Relaxed structures from a DFT study of these cases:
- LaAlO3 (Imma)
- perovskite LaAlO3; stress-free
- ilmenite-type LaAlO3; stress-free
- 4H hexagonal LaAlO3; stress-free

They can include metastable forms, forms that only their symmetry keeps from distorting, and reference structures, such as a clean host or a free molecule. Many lattices were held, and may come from another functional. Learned potentials proposed many of the starting structures, and made any amorphous part.

A crystal, started in the ilmenite structure (LaAlO3), relaxed in PBEsol with the lattice free:
{"group": "R-3", "cell": {"a": 5.298, "c": 15.203}, "sites": [["Al", "6c", 0, 0, 0.1594], ["La", "6c", 0, 0, 0.3762], ["O", "18f", 0.0099, 0.6007, 0.4276]]}

A crystal, started in the ilmenite structure (LaAlO3), loosely relaxed in r2SCAN+rVV10 with the lattice free:
{"group": "R-3", "cell": {"a": 5.286, "c": 15.291}, "sites": [["Al", "6c", 0, 0, 0.1597], ["La", "6c", 0, 0, 0.3769], ["O", "18f", 0.009, 0.5989, 0.4284]]}

A crystal, started in the ilmenite structure (LaAlO3), loosely relaxed in LDA with the lattice free:
{"group": "R-3", "cell": {"a": 5.256, "c": 15.054}, "sites": [["Al", "6c", 0, 0, 0.1592], ["La", "6c", 0, 0, 0.3761], ["O", "18f", 0.0098, 0.5983, 0.4273]]}

A crystal, started in the hexagonal perovskite structure (LaAlO3), relaxed in PBEsol with the lattice free:
{"group": "P-62c", "cell": {"a": 5.372, "c": 8.888}, "sites": [["Al", "4f", "1/3", "2/3", 0.6129], ["La", "2a", 0, 0, 0], ["La", "2c", "1/3", "2/3", 0.25], ["O", "6g", 0, 0.4545, 0], ["O", "6h", 0.1289, 0.779, 0.75]]}

A crystal, started in the hexagonal perovskite structure (LaAlO3), loosely relaxed in r2SCAN+rVV10 with the lattice free:
{"group": "P-62c", "cell": {"a": 5.373, "c": 8.891}, "sites": [["Al", "4f", "1/3", "2/3", 0.6131], ["La", "2a", 0, 0, 0], ["La", "2c", "1/3", "2/3", 0.25], ["O", "6g", 0, 0.4615, 0], ["O", "6h", 0.1365, 0.7853, 0.75]]}

A crystal, started in the hexagonal perovskite structure (LaAlO3), loosely relaxed in LDA with the lattice free:
{"group": "P-62c", "cell": {"a": 5.324, "c": 8.81}, "sites": [["Al", "4f", "1/3", "2/3", 0.6129], ["La", "2a", 0, 0, 0], ["La", "2c", "1/3", "2/3", 0.25], ["O", "6g", 0, 0.459, 0], ["O", "6h", 0.1329, 0.7842, 0.75]]}
